CaHgAl4Ge2 (R-3m)

CaHgAl4Ge2 was derived from CaAuAl4Ge2 (R-3m; itself a constructed crystal) by replacing Au by Cu, then replacing Cu by Hg.

Method
The geometry is from r2SCAN (VASP, 500 eV cutoff) under symmetry constraints. Values from the machine-learned potential PET-OMat-S and BEEF-vdW (VASP) follow a separate relaxation.

Computing times, on virtual CPUs of a shared Intel Xeon server
Method | k-points | One run
r2SCAN (VASP) | 11×11×11 | 3.1 min on 12 CPUs
BEEF-vdW (VASP) | 11×11×11 | 3.1 min on 4 CPUs
HSE06 (VASP) | 10×10×10 | 2.6 h on 16 CPUs
PET-OMat-S | n/a | under 1 s on 1 CPU
One run is the wall time to compute the 8-atom cell from scratch, at fixed geometry with those k-points, plus any analysis of its bands, orbitals and charges, which differs between methods. HSE06 (VASP) takes its exact exchange from every second k-point along each axis.

BEEF-vdW is a GGA with nonlocal correlation for dispersion forces, fitted with surface chemistry in mind. The density of states is a broadened average over interpolated bands, and can be 20% or more from the value at the Fermi level itself.

Structure
{"space_group": "R-3m (No. 166, hexagonal axes)", "abc_angstrom": [4.257, 4.257, 32.035], "angles": [90, 90, 120], "sites": [["Al", "6c", 0, 0, 0.1955], ["Al", "6c", 0, 0, 0.415], ["Ca", "3a", 0, 0, 0], ["Ge", "6c", 0, 0, 0.2757], ["Hg", "3b", 0, 0, 0.5]]}

Stability
At 0 K, PET-OMat-S finds no imaginary vibration in a supercell of 32 atoms.

Properties
Formation energy (eV/atom): r2SCAN gives −0.234, PET-OMat-S gives −0.161, BEEF-vdW gives −0.078
Volume per atom (Å³): r2SCAN gives 20.95, PET-OMat-S gives 21.62, BEEF-vdW gives 21.84
Bulk modulus (GPa): PET-OMat-S gives 53
Density of states at E_F (states/eV per atom): r2SCAN gives 0.15, BEEF-vdW gives 0.21

It has no band gap in r2SCAN. It has none in HSE06 either.